Relaxed structures from a DFT study of Ni(CH2CHCH2)(CH2CCH2) adsorbed on Ni-terminated δ-Ni2Si(100) (axes b < a < c)

They can include metastable forms and reference structures, such as a clean host or a free molecule. Learned potentials proposed many of the starting structures, and made any amorphous part.

A slab (C6H9Ni49Si24), relaxed in rev-vdW-DF2 with the first 32 atoms held:
88
Lattice="10.2355 0 0 -0.551 10.2207 0 0 0 22.5" pbc="T T F"
Ni 0.311 1.679 6
Ni 7.85 4.234 6
Ni 5.154 6.789 6
Ni 2.457 9.344 6
Ni 4.737 0.949 6.646
Ni 2.041 3.504 6.646
Ni 9.58 6.059 6.646
Ni 6.883 8.614 6.646
Si 9.008 0.055 6.872
Si 6.311 2.61 6.872
Si 3.615 5.165 6.872
Si 0.918 7.72 6.872
Si 2.542 1.332 7.232
Si -0.155 3.887 7.232
Si 7.384 6.443 7.232
Si 4.687 8.998 7.232
Ni 8.507 2.226 7.459
Ni 5.81 4.782 7.459
Ni 3.114 7.337 7.459
Ni 0.417 9.892 7.459
Ni 6.777 0.401 8.104
Ni 4.081 2.956 8.104
Ni 1.384 5.511 8.104
Ni 8.923 8.067 8.104
Ni 0.762 2.154 8.508
Ni 8.3 4.709 8.508
Ni 5.604 7.264 8.508
Ni 2.907 9.819 8.508
Ni 9.268 0.329 9.154
Ni 6.571 2.884 9.154
Ni 3.874 5.439 9.154
Ni 1.178 7.994 9.154
Si 4.987 1.22 9.247
Si 9.84 6.327 9.335
Si 7.153 8.882 9.346
Si 2.296 3.782 9.353
Si 0.663 10.155 9.695
Si 8.747 2.457 9.801
Si 6.038 5.034 9.792
Si 3.338 7.581 9.805
Ni 2.769 1.59 9.911
Ni 0.075 4.124 9.941
Ni 7.635 6.704 9.925
Ni 4.931 9.239 9.891
Ni 4.465 3.421 10.549
Ni 1.82 5.926 10.528
Ni 7.189 0.818 10.578
Ni 9.413 8.593 10.607
Ni 7.882 4.273 11.046
Ni 5.215 6.864 11.037
Ni 0.346 1.543 11.123
Ni 2.337 9.358 11.086
Ni 4.72 0.917 11.426
Ni 2.012 3.458 11.591
Ni 9.546 6.047 11.561
Ni 6.888 8.623 11.595
Si 6.271 2.595 12.022
Si 0.873 7.657 12.097
Si 2.489 1.317 12.202
Ni 8.487 2.198 12.235
Ni 5.77 4.796 12.225
Ni 3.095 7.275 12.241
Si 4.672 8.945 12.192
Si 8.427 10.215 12.192
Si -0.181 3.863 12.272
Si 7.39 6.462 12.266
Si 3.524 5.032 12.36
Ni 0.475 9.837 12.833
Ni 1.32 5.485 12.873
Ni 6.648 0.438 12.976
Ni 4.137 2.816 12.953
Ni 8.961 8.062 12.988
Ni 3.154 10.057 13.511
C 5.074 0.731 14.528
C 4.684 2.127 14.75
C -0.224 9.052 14.671
C 0.891 9.945 14.889
C 6.285 0.186 14.984
H -0.035 8.005 14.958
H 9.047 9.451 15.013
H 1.189 0.767 15.122
H 5.852 9.323 15.075
H 5.465 2.76 15.202
C 2.24 9.536 15.22
H 3.727 2.228 15.287
H 2.409 8.452 15.292
H 6.915 0.789 15.652
H 2.703 10.093 16.04

A slab (C6H9Ni49Si24), relaxed in rev-vdW-DF2 with the first 32 atoms held:
88
Lattice="10.2355 0 0 -0.551 10.2207 0 0 0 22.5" pbc="T T F"
Ni 0.311 1.679 6
Ni 7.85 4.234 6
Ni 5.154 6.789 6
Ni 2.457 9.344 6
Ni 4.737 0.949 6.646
Ni 2.041 3.504 6.646
Ni 9.58 6.059 6.646
Ni 6.883 8.614 6.646
Si 9.008 0.055 6.872
Si 6.311 2.61 6.872
Si 3.615 5.165 6.872
Si 0.918 7.72 6.872
Si 2.542 1.332 7.232
Si -0.155 3.887 7.232
Si 7.384 6.443 7.232
Si 4.687 8.998 7.232
Ni 8.507 2.226 7.459
Ni 5.81 4.782 7.459
Ni 3.114 7.337 7.459
Ni 0.417 9.892 7.459
Ni 6.777 0.401 8.104
Ni 4.081 2.956 8.104
Ni 1.384 5.511 8.104
Ni 8.923 8.067 8.104
Ni 0.762 2.154 8.508
Ni 8.3 4.709 8.508
Ni 5.604 7.264 8.508
Ni 2.907 9.819 8.508
Ni 9.268 0.329 9.154
Ni 6.571 2.884 9.154
Ni 3.874 5.439 9.154
Ni 1.178 7.994 9.154
Si 9.829 6.327 9.246
Si 4.989 1.218 9.326
Si 2.306 3.773 9.339
Si 7.138 8.885 9.351
Si 8.749 2.493 9.711
Si 6.04 5.032 9.791
Si 3.353 7.571 9.793
Si 0.644 10.15 9.795
Ni 2.772 1.575 9.94
Ni 0.092 4.136 9.893
Ni 7.61 6.69 9.937
Ni 4.937 9.254 9.928
Ni 4.473 3.423 10.52
Ni 9.322 8.513 10.526
Ni 7.274 0.892 10.589
Ni 1.833 5.911 10.587
Ni 5.224 6.866 11.044
Ni 2.5 9.372 11.044
Ni 0.177 1.71 11.121
Ni 7.878 4.173 11.092
Ni 9.561 6.062 11.432
Ni 4.729 0.899 11.553
Ni 2.009 3.466 11.579
Ni 6.915 8.602 11.607
Si 6.236 2.56 12.002
Si 0.916 7.699 11.991
Si 8.952 0.029 12.197
Si -0.15 3.816 12.161
Ni 5.749 4.777 12.224
Ni 3.135 7.3 12.24
Ni 0.397 9.882 12.224
Si 2.53 1.305 12.277
Si 7.381 6.414 12.284
Si 4.721 8.996 12.272
Si 3.476 5.069 12.357
Ni 8.403 2.286 12.739
Ni 4.074 2.892 12.856
Ni 9.009 8.011 12.929
Ni 6.769 0.425 12.978
Ni 1.217 5.579 12.993
Ni 8.807 4.946 13.601
C 7.867 1.599 14.582
H 6.529 3.278 14.642
C -0.216 6.071 14.579
H 6.985 0.923 14.785
C 7.577 2.988 14.785
C 9.561 7.452 14.76
H 8.786 1.196 15.024
C 1.037 5.618 15.028
H 1.215 4.553 15.208
H 0.063 8.119 15.236
C 8.429 3.996 15.332
H 8.581 7.522 15.257
H 1.688 6.303 15.585
H 9.385 3.663 15.753
H 7.927 4.761 15.934

A slab (C6H9Ni49Si24), relaxed in rev-vdW-DF2 with the first 32 atoms held:
88
Lattice="10.2355 0 0 -0.551 10.2207 0 0 0 22.5" pbc="T T F"
Ni 0.311 1.679 6
Ni 7.85 4.234 6
Ni 5.154 6.789 6
Ni 2.457 9.344 6
Ni 4.737 0.949 6.646
Ni 2.041 3.504 6.646
Ni 9.58 6.059 6.646
Ni 6.883 8.614 6.646
Si 9.008 0.055 6.872
Si 6.311 2.61 6.872
Si 3.615 5.165 6.872
Si 0.918 7.72 6.872
Si 2.542 1.332 7.232
Si -0.155 3.887 7.232
Si 7.384 6.443 7.232
Si 4.687 8.998 7.232
Ni 8.507 2.226 7.459
Ni 5.81 4.782 7.459
Ni 3.114 7.337 7.459
Ni 0.417 9.892 7.459
Ni 6.777 0.401 8.104
Ni 4.081 2.956 8.104
Ni 1.384 5.511 8.104
Ni 8.923 8.067 8.104
Ni 0.762 2.154 8.508
Ni 8.3 4.709 8.508
Ni 5.604 7.264 8.508
Ni 2.907 9.819 8.508
Ni 9.268 0.329 9.154
Ni 6.571 2.884 9.154
Ni 3.874 5.439 9.154
Ni 1.178 7.994 9.154
Si 5.003 1.218 9.338
Si 2.303 3.775 9.337
Si 9.823 6.319 9.303
Si 7.131 8.889 9.351
Si 3.378 7.605 9.702
Si 8.755 2.476 9.787
Si 6.021 5.038 9.812
Si 0.662 10.158 9.754
Ni 2.785 1.595 9.915
Ni 0.098 4.137 9.932
Ni 7.605 6.692 9.935
Ni 4.938 9.246 9.969
Ni 7.208 0.853 10.526
Ni 9.303 8.592 10.535
Ni 4.496 3.39 10.601
Ni 1.924 5.955 10.56
Ni 7.881 4.271 11.038
Ni 2.475 9.313 10.993
Ni 0.375 1.653 11.085
Ni 5.007 6.853 11.153
Ni 9.533 6.006 11.535
Ni 4.702 0.925 11.558
Ni 2.046 3.518 11.592
Ni 6.886 8.569 11.613
Si 0.847 7.647 11.731
Si 2.5 1.357 12.219
Ni 8.498 2.214 12.225
Si 6.256 2.56 12.151
Ni 5.801 4.785 12.231
Si 3.555 5.155 12.238
Si 8.414 10.215 12.207
Si -0.139 3.873 12.273
Si 7.389 6.448 12.29
Si 4.695 8.971 12.311
Ni 0.431 9.812 12.423
Ni 2.93 7.436 12.67
Ni 6.764 0.389 12.87
Ni 1.326 5.551 12.912
Ni 9.02 8.034 12.942
Ni 4.077 2.911 13.035
Ni 2.911 9.894 13.51
C 0.424 8.854 14.23
C 1.86 8.494 14.268
C 2.306 7.2 14.632
H -0.252 7.992 14.568
H 0.194 9.715 14.874
C 4.385 1.934 15.032
C 3.852 3.229 15.037
H 1.552 6.476 15.009
H 3.312 7.041 15.034
H 5.478 1.839 15.059
C 3.634 0.695 15.226
H 2.791 3.374 15.26
H 4.512 4.071 15.261
H 2.607 0.861 15.584
H 3.617 10.2 15.867

A slab (C6H9Ni49Si24), relaxed in rev-vdW-DF2 with the first 32 atoms held:
88
Lattice="10.2355 0 0 -0.551 10.2207 0 0 0 22.5" pbc="T T F"
Ni 0.311 1.679 6
Ni 7.85 4.234 6
Ni 5.154 6.789 6
Ni 2.457 9.344 6
Ni 4.737 0.949 6.646
Ni 2.041 3.504 6.646
Ni 9.58 6.059 6.646
Ni 6.883 8.614 6.646
Si 9.008 0.055 6.872
Si 6.311 2.61 6.872
Si 3.615 5.165 6.872
Si 0.918 7.72 6.872
Si 2.542 1.332 7.232
Si -0.155 3.887 7.232
Si 7.384 6.443 7.232
Si 4.687 8.998 7.232
Ni 8.507 2.226 7.459
Ni 5.81 4.782 7.459
Ni 3.114 7.337 7.459
Ni 0.417 9.892 7.459
Ni 6.777 0.401 8.104
Ni 4.081 2.956 8.104
Ni 1.384 5.511 8.104
Ni 8.923 8.067 8.104
Ni 0.762 2.154 8.508
Ni 8.3 4.709 8.508
Ni 5.604 7.264 8.508
Ni 2.907 9.819 8.508
Ni 9.268 0.329 9.154
Ni 6.571 2.884 9.154
Ni 3.874 5.439 9.154
Ni 1.178 7.994 9.154
Si 4.993 1.224 9.331
Si 2.296 3.786 9.344
Si 7.129 8.871 9.305
Si 9.841 6.322 9.351
Si 8.76 2.504 9.706
Si 6.053 5.007 9.817
Si 3.349 7.596 9.79
Si 0.67 10.151 9.753
Ni 2.791 1.591 9.911
Ni 7.622 6.678 9.934
Ni 4.922 9.261 9.931
Ni 0.079 4.151 9.968
Ni 1.814 5.962 10.528
Ni 9.429 8.475 10.534
Ni 7.189 0.957 10.556
Ni 4.485 3.399 10.6
Ni 0.282 1.694 10.989
Ni 5.189 6.819 11.044
Ni 7.917 4.1 11.145
Ni 2.425 9.404 11.086
Ni 6.83 8.568 11.538
Ni 4.749 0.952 11.582
Ni 2.019 3.468 11.569
Ni 9.533 6.061 11.61
Si 8.389 10.198 11.727
Si 2.569 1.297 12.213
Si 6.303 2.548 12.217
Ni 5.808 4.769 12.244
Si 3.559 5.102 12.188
Ni 3.103 7.326 12.227
Si 0.861 7.676 12.209
Si -0.184 3.895 12.308
Si 7.386 6.448 12.289
Si 4.67 9.017 12.274
Ni 0.338 9.904 12.426
Ni 8.609 2.052 12.643
Ni 6.814 0.356 12.92
Ni 1.367 5.501 12.872
Ni 8.885 8.16 12.941
Ni 4.065 2.955 13.035
Ni 0.819 2.156 13.505
C 9.615 9.85 14.231
C 9.711 1.038 14.262
C 8.379 1.396 14.595
H 8.799 9.117 14.566
H 0.253 9.677 14.877
H 7.703 0.59 14.963
C 3.285 2.328 15.006
H 8.153 2.383 15.009
C 4.244 3.353 15.027
H 3.651 1.296 15.07
C 1.84 2.504 15.202
H 5.28 3.105 15.268
H 3.936 4.377 15.255
H 1.555 3.535 15.462
H 1.442 1.79 15.934

A slab (C6H9Ni49Si24), relaxed in rev-vdW-DF2 with the first 32 atoms held:
88
Lattice="10.2355 0 0 -0.551 10.2207 0 0 0 22.5" pbc="T T F"
Ni 0.311 1.679 6
Ni 7.85 4.234 6
Ni 5.154 6.789 6
Ni 2.457 9.344 6
Ni 4.737 0.949 6.646
Ni 2.041 3.504 6.646
Ni 9.58 6.059 6.646
Ni 6.883 8.614 6.646
Si 9.008 0.055 6.872
Si 6.311 2.61 6.872
Si 3.615 5.165 6.872
Si 0.918 7.72 6.872
Si 2.542 1.332 7.232
Si -0.155 3.887 7.232
Si 7.384 6.443 7.232
Si 4.687 8.998 7.232
Ni 8.507 2.226 7.459
Ni 5.81 4.782 7.459
Ni 3.114 7.337 7.459
Ni 0.417 9.892 7.459
Ni 6.777 0.401 8.104
Ni 4.081 2.956 8.104
Ni 1.384 5.511 8.104
Ni 8.923 8.067 8.104
Ni 0.762 2.154 8.508
Ni 8.3 4.709 8.508
Ni 5.604 7.264 8.508
Ni 2.907 9.819 8.508
Ni 9.268 0.329 9.154
Ni 6.571 2.884 9.154
Ni 3.874 5.439 9.154
Ni 1.178 7.994 9.154
Si 4.99 1.208 9.302
Si 2.286 3.786 9.31
Si 7.149 8.876 9.328
Si 9.836 6.332 9.361
Si 8.764 2.488 9.713
Si 6.04 5.025 9.792
Si 3.353 7.587 9.79
Si 0.645 10.14 9.791
Ni 2.77 1.587 9.895
Ni 0.08 4.142 9.94
Ni 7.616 6.685 9.948
Ni 4.946 9.247 9.926
Ni 1.796 5.976 10.527
Ni 9.373 8.483 10.528
Ni 7.287 0.879 10.604
Ni 4.449 3.424 10.575
Ni 7.889 4.189 11.042
Ni 2.506 9.395 11.037
Ni 0.24 1.715 11.092
Ni 5.192 6.802 11.073
Ni 4.728 0.91 11.524
Ni 2.019 3.47 11.531
Ni 9.531 6.018 11.601
Ni 6.855 8.614 11.561
Si 6.251 2.567 11.83
Si 8.98 0.015 12.075
Si 2.531 1.326 12.209
Si 3.56 5.11 12.176
Ni 3.078 7.325 12.231
Ni 0.418 9.853 12.221
Si -0.169 3.853 12.262
Ni 5.799 4.732 12.316
Si 7.347 6.42 12.279
Si 0.832 7.628 12.305
Si 4.682 8.99 12.272
Ni 8.48 2.243 12.647
Ni 1.365 5.457 12.863
Ni 8.868 8.055 12.867
Ni 6.782 0.357 13.002
Ni 4.017 2.925 13.012
Ni 6.377 2.754 14.061
C 9.066 2.2 14.608
C 7.746 1.65 14.669
H 9.923 1.541 14.819
C 3.152 2.461 14.799
H 2.15 2.895 14.802
C 7.47 0.254 14.884
H 9.207 3.236 14.931
H 3.201 1.4 15.068
H 7.769 9.804 15.083
C 4.255 3.281 15.157
H 4.098 4.364 15.194
H 6.012 10.206 15.435
C 5.463 2.77 15.77
H 5.404 1.764 16.2
H 6.016 3.478 16.4
